Relaxed surfaces of KRbNb2O6 (P4mm)

Miller indices refer to the conventional cell with roughly a = 5.6 Å, c = 4.2 Å. A slab's termination, or an adsorbate's site, needn't be the most stable one. Unless it was free, the lattice is the bulk crystal's, which may come from another functional.

A (001) slab (3 K, 6 Nb, 18 O and 3 Rb atoms), relaxed in r2SCAN with the first 12 atoms held:
30
Lattice="5.64 0 0 0 5.64 0 0 0 28.4773" pbc="T T F"
Rb 2.82 2.82 12.126
K 0 0 12.151
O 1.4 1.4 14.122
O 4.24 1.4 14.122
O 1.4 4.24 14.122
O 4.24 4.24 14.122
Nb 2.82 0 14.328
Nb 0 2.82 14.328
O 2.82 0 16.156
O 0 2.82 16.156
Rb 2.82 2.82 16.326
K 0 0 16.352
K 0 0 7.804
O 1.398 1.398 9.516
O 4.242 1.398 9.516
O 1.398 4.242 9.516
O 4.242 4.242 9.516
Nb 2.82 0 9.921
Nb 0 2.82 9.921
O 2.82 0 11.692
O 0 2.82 11.692
O 1.417 1.417 18.398
O 4.223 1.417 18.398
O 1.417 4.223 18.398
O 4.223 4.223 18.398
Nb 2.82 0 18.781
Nb 0 2.82 18.781
O 2.82 0 20.523
O 0 2.82 20.523
Rb 2.82 2.82 21.173

A (001) slab (6 K, 12 Nb, 36 O and 6 Rb atoms), relaxed in r2SCAN with the first 24 atoms held:
60
Lattice="7.9762 0 0 0 7.9762 0 0 0 28.5024" pbc="T T F"
Rb 3.988 0 12.126
Rb 0 3.988 12.126
K 0 0 12.151
K 3.988 3.988 12.151
O 1.981 0 14.122
O 5.996 0 14.122
O 0 1.981 14.122
O 3.988 2.008 14.122
O 2.008 3.988 14.122
O 5.969 3.988 14.122
O 0 5.996 14.122
O 3.988 5.969 14.122
Nb 1.994 1.994 14.328
Nb 5.982 1.994 14.328
Nb 1.994 5.982 14.328
Nb 5.982 5.982 14.328
O 1.994 1.994 16.156
O 5.982 1.994 16.156
O 1.994 5.982 16.156
O 5.982 5.982 16.156
Rb 3.988 0 16.326
Rb 0 3.988 16.326
K 0 0 16.352
K 3.988 3.988 16.352
K 0 0 7.89
O 1.98 0 9.571
O 5.996 0 9.571
O 0 1.98 9.571
O 0 5.996 9.571
O 3.988 1.999 9.705
O 1.999 3.988 9.705
O 5.977 3.988 9.705
O 3.988 5.977 9.705
Nb 2.011 2.011 9.993
Nb 5.966 2.011 9.993
Nb 2.011 5.966 9.993
Nb 5.966 5.966 9.993
O 1.968 1.968 11.77
O 6.008 1.968 11.77
O 1.968 6.008 11.77
O 6.008 6.008 11.77
O 2.01 0 18.383
O 5.966 0 18.383
O 0 2.01 18.383
O 3.988 2.009 18.367
O 2.009 3.988 18.367
O 5.968 3.988 18.367
O 0 5.966 18.383
O 3.988 5.968 18.367
Nb 1.984 1.984 18.685
Nb 5.992 1.984 18.685
Nb 1.984 5.992 18.685
Nb 5.992 5.992 18.685
O 2.066 2.066 20.455
O 5.91 2.066 20.455
K 3.988 3.988 20.546
O 2.066 5.91 20.455
O 5.91 5.91 20.455
Rb 3.988 0 20.947
Rb 0 3.988 20.947

A (100) slab (6 K, 12 Nb, 36 O and 6 Rb atoms), relaxed in r2SCAN with the first 24 atoms held:
60
Lattice="5.64 0 0 0 8.4016 0 0 0 32.82" pbc="T T F"
O 1.4 1.964 13.59
O 4.24 1.964 13.59
O 1.4 6.164 13.59
O 4.24 6.164 13.59
Nb 2.82 2.17 14.99
O 2.82 3.998 14.99
K 0 4.194 14.99
Nb 2.82 6.371 14.99
O 2.82 8.199 14.99
K 0 8.394 14.99
O 1.4 1.964 16.391
O 4.24 1.964 16.391
O 1.4 6.164 16.391
O 4.24 6.164 16.391
Nb 0 2.17 17.811
O 0 3.998 17.811
Rb 2.82 4.168 17.811
Nb 0 6.371 17.811
O 0 8.199 17.811
Rb 2.82 8.369 17.811
O 1.4 1.964 19.23
O 4.24 1.964 19.23
O 1.4 6.164 19.23
O 4.24 6.164 19.23
O 3.996 1.893 8.016
O 1.644 6.094 8.016
K 0.025 4.166 8.953
K 5.615 8.366 8.953
O 2.844 4.016 9.383
O 2.796 8.217 9.383
Nb 3.005 2.149 9.457
Nb 2.635 6.349 9.457
O 1.236 1.938 10.611
O 4.404 6.139 10.611
O 4.209 1.964 10.849
O 1.431 6.165 10.849
Nb 0.072 2.178 12.167
O 0.023 3.999 12.176
Rb 2.844 4.169 12.184
Nb 5.568 6.379 12.167
O 5.617 8.2 12.176
Rb 2.796 8.37 12.184
Nb 2.863 2.175 20.641
O 2.82 3.988 20.638
K 0.017 4.196 20.553
Nb 2.777 6.376 20.641
O 2.82 8.188 20.638
K 5.623 8.397 20.553
O 1.401 1.876 21.931
O 4.239 6.077 21.931
O 4.012 1.93 22.219
O 1.628 6.131 22.219
Nb 0.093 2.165 23.227
O 0.045 4.015 23.208
Nb 5.547 6.366 23.227
O 5.595 8.216 23.208
Rb 2.84 4.197 24.206
Rb 2.8 8.398 24.206
O 0.73 1.885 24.864
O 4.91 6.086 24.864

A (111) slab (10 K, 20 Nb, 60 O and 10 Rb atoms), relaxed in r2SCAN with the first 28 atoms held:
100
Lattice="7.0325 0 0 -2.0139 13.1392 0 0 0 30.3614" pbc="T T F"
O 5.068 1.052 13.735
O 0.374 2.679 13.689
O 2.792 4.359 13.735
O 5.145 5.963 13.689
O 0.545 7.622 13.735
O 2.883 9.248 13.689
O 5.301 10.929 13.735
O 0.622 12.533 13.689
O 2.792 1.922 15.19
O 0.545 5.217 15.171
O 5.301 8.492 15.19
O 3.055 11.787 15.171
K 0.491 0.338 15.27
Nb 4.053 0.37 15.323
Rb 5.247 3.613 15.253
Nb 1.792 3.655 15.323
Nb -0.47 6.939 15.323
K 3 6.908 15.27
Rb 0.724 10.182 15.253
Nb 4.301 10.224 15.323
O 5.145 1.121 16.581
O 0.545 2.78 16.627
O 2.883 4.406 16.581
O 5.301 6.087 16.627
O 0.622 7.691 16.581
O 3.055 9.35 16.627
O -1.64 10.976 16.581
O 0.778 12.657 16.627
Rb 4.529 12.821 7.326
O 0.279 12.268 7.85
O 0.212 7.233 8.065
O 3.452 10.584 8.299
O 1.954 2.051 8.607
O 4.576 0.736 8.91
O 0.085 4.776 9.048
Nb 2.836 0.301 9.08
K 0.676 9.95 9.128
Rb 2.751 6.695 9.19
O 5.115 8.247 9.338
K 4.799 3.34 9.501
Nb -0.617 6.754 9.57
Nb 1.162 3.407 9.686
Nb 4.167 9.844 9.754
O 0.047 2.442 10.742
O 2.472 4.165 10.675
O 5.004 5.753 10.689
O 5.251 10.959 10.735
O 0.495 7.407 10.849
O 2.742 9.246 10.794
O 0.561 12.669 10.769
O 5.021 3.4 12.188
O 2.83 6.767 12.23
O 0.548 10.078 12.207
O 0.233 0.207 12.278
Rb 2.727 1.858 12.437
Rb 5.259 8.432 12.438
K 2.945 11.743 12.434
K 0.491 5.205 12.544
Nb 4.031 5.211 12.478
Nb 1.738 8.474 12.517
Nb -0.533 11.759 12.491
Nb 6.281 1.884 12.588
O 5.266 3.704 18.035
O 3.07 6.946 17.994
O 0.537 0.366 18.088
O 0.832 10.186 18.089
Rb 0.688 5.3 18.17
K 2.915 1.996 18.285
Nb 4.3 5.384 18.293
K 5.508 8.636 18.298
Nb 2.079 8.685 18.33
Rb 3.21 11.922 18.3
Nb 6.494 2.018 18.397
Nb -0.282 11.925 18.458
O 5.201 1.337 19.484
O 3.003 4.513 19.477
O 3.193 9.407 19.498
O -1.413 10.999 19.545
O 0.536 2.861 19.576
O 5.375 6.083 19.552
O 0.865 7.763 19.582
O 0.844 12.711 19.618
Nb 2.066 3.917 21.028
Nb -0.168 7.108 21.043
O 5.502 8.404 21.037
O 2.712 2.154 21.134
O 3.277 11.932 21.072
K 5.347 3.672 21.246
O 0.465 5.146 21.157
Nb 4.16 0.4 21.398
Nb 4.363 10.268 21.386
K 0.876 10.318 21.835
O 3.034 4.649 22.312
O 5.27 1.415 22.363
O 3.196 9.426 22.429
O 0.613 7.582 22.537
O -1.5 10.891 22.561
O 1.103 12.813 22.626
Rb 0.604 0.376 23.059
Rb 3.093 7.076 23.549

A (210) slab (12 K, 24 Nb, 72 O and 12 Rb atoms), relaxed in r2SCAN:
120
Lattice="8.4016 0 0 0 12.6115 0 0 0 31.0337" pbc="T T F"
O 8.327 1.1 5.791
Rb 0.113 4.084 7.178
Nb 8.329 0.256 7.323
O 0.06 11.069 7.304
O 6.362 0.397 7.92
O 1.897 0.551 7.908
K 8.266 8.426 8.146
O 2.046 6.171 8.293
O 6.586 6.186 8.419
K 4.434 7.733 8.793
O 8.265 1.64 9.024
O 4.237 1.629 9.238
Nb 6.334 1.628 9.333
Nb 2.377 1.667 9.298
O 2.01 3.512 9.407
O 6.273 3.524 9.528
O 6.333 9.455 9.775
Nb 2.238 5.488 9.913
Nb 6.61 5.434 10.031
O 4.075 5.408 10.138
Rb 4.36 11.425 10.055
O 0.038 5.248 10.268
Rb 0.059 11.485 10.256
O 2.03 7.294 10.828
O 2.082 0.85 10.931
O 6.33 0.806 10.98
O 6.309 7.04 11.093
Nb 6.553 8.976 11.495
K 0.144 2.744 11.643
O 0.018 9.005 11.624
O 4.09 8.974 11.575
K 4.341 2.823 11.715
Nb 2.273 8.895 11.898
O 2.08 10.837 12.029
O 6.277 10.822 12.242
O 2.169 4.446 12.36
O 6.388 4.425 12.372
O 4.157 0.064 12.837
Rb 4.317 6.352 12.845
O 8.338 0.057 12.888
Rb 0.134 6.363 12.851
Nb 2.325 0.052 12.998
Nb 6.503 0.01 13.054
O 2.116 1.915 13.553
O 6.296 1.934 13.615
O 2.175 8.297 13.612
O 6.339 8.264 13.622
Nb 2.308 3.884 14.095
Nb 6.529 3.857 14.103
O 4.159 3.819 14.252
O 8.379 3.808 14.252
K 0.121 10.147 14.278
K 4.373 10.125 14.271
O 2.164 11.945 14.701
O 6.34 11.984 14.796
O 2.102 5.7 14.875
O 6.308 5.691 14.9
Nb 6.534 7.612 15.349
Rb 0.122 1.253 15.511
Rb 4.323 1.269 15.522
O 4.167 7.553 15.547
O 8.368 7.581 15.487
Nb 2.333 7.521 15.685
O 2.107 9.442 16.134
O 2.14 3.149 16.238
O 6.303 9.433 16.159
O 6.365 3.189 16.333
K 0.173 5.009 16.763
K 4.322 4.986 16.756
O 4.178 11.326 16.782
O 8.36 11.315 16.782
Nb 6.509 11.25 16.939
Nb 2.328 11.276 16.93
O 2.095 0.588 17.419
O 6.376 6.837 17.421
O 2.138 6.869 17.412
O 6.317 0.607 17.48
Nb 2.302 2.512 17.98
Nb 6.526 2.47 18.036
O 4.137 2.466 18.146
O 8.358 2.458 18.196
Rb 0.116 8.782 18.188
Rb 4.335 8.77 18.182
O 2.187 10.709 18.662
O 6.37 10.688 18.674
O 2.076 4.312 18.792
O 6.281 4.297 19.004
Nb 6.474 6.239 19.136
K 0.14 12.31 19.319
O 4.219 6.128 19.41
K 4.345 12.39 19.391
Nb 2.352 6.158 19.539
O 8.291 6.16 19.458
O 2.108 8.094 19.94
O 2.13 1.716 20.054
O 6.283 1.673 20.102
O 6.231 7.839 20.206
Rb 4.26 3.649 20.778
O 4.239 9.886 20.766
O 8.276 9.725 20.896
Rb 0.159 3.708 20.978
Nb 2.409 9.7 21.002
Nb 6.439 9.646 21.12
O 2.132 5.679 21.259
O 2.073 11.61 21.506
O 6.211 11.622 21.627
Nb 2.133 0.894 21.701
Nb 6.578 0.855 21.736
O 0.036 0.894 21.796
O 4.065 0.882 22.01
K 0.233 7.401 22.24
O 2.386 8.948 22.615
O 6.247 8.963 22.741
K 4.066 6.708 22.888
O 6.097 1.971 23.126
O 2.161 2.125 23.114
Nb 4.128 2.266 23.71
O 4.261 4.065 23.73
Rb 4.314 11.049 23.856
O 4.126 1.422 25.242
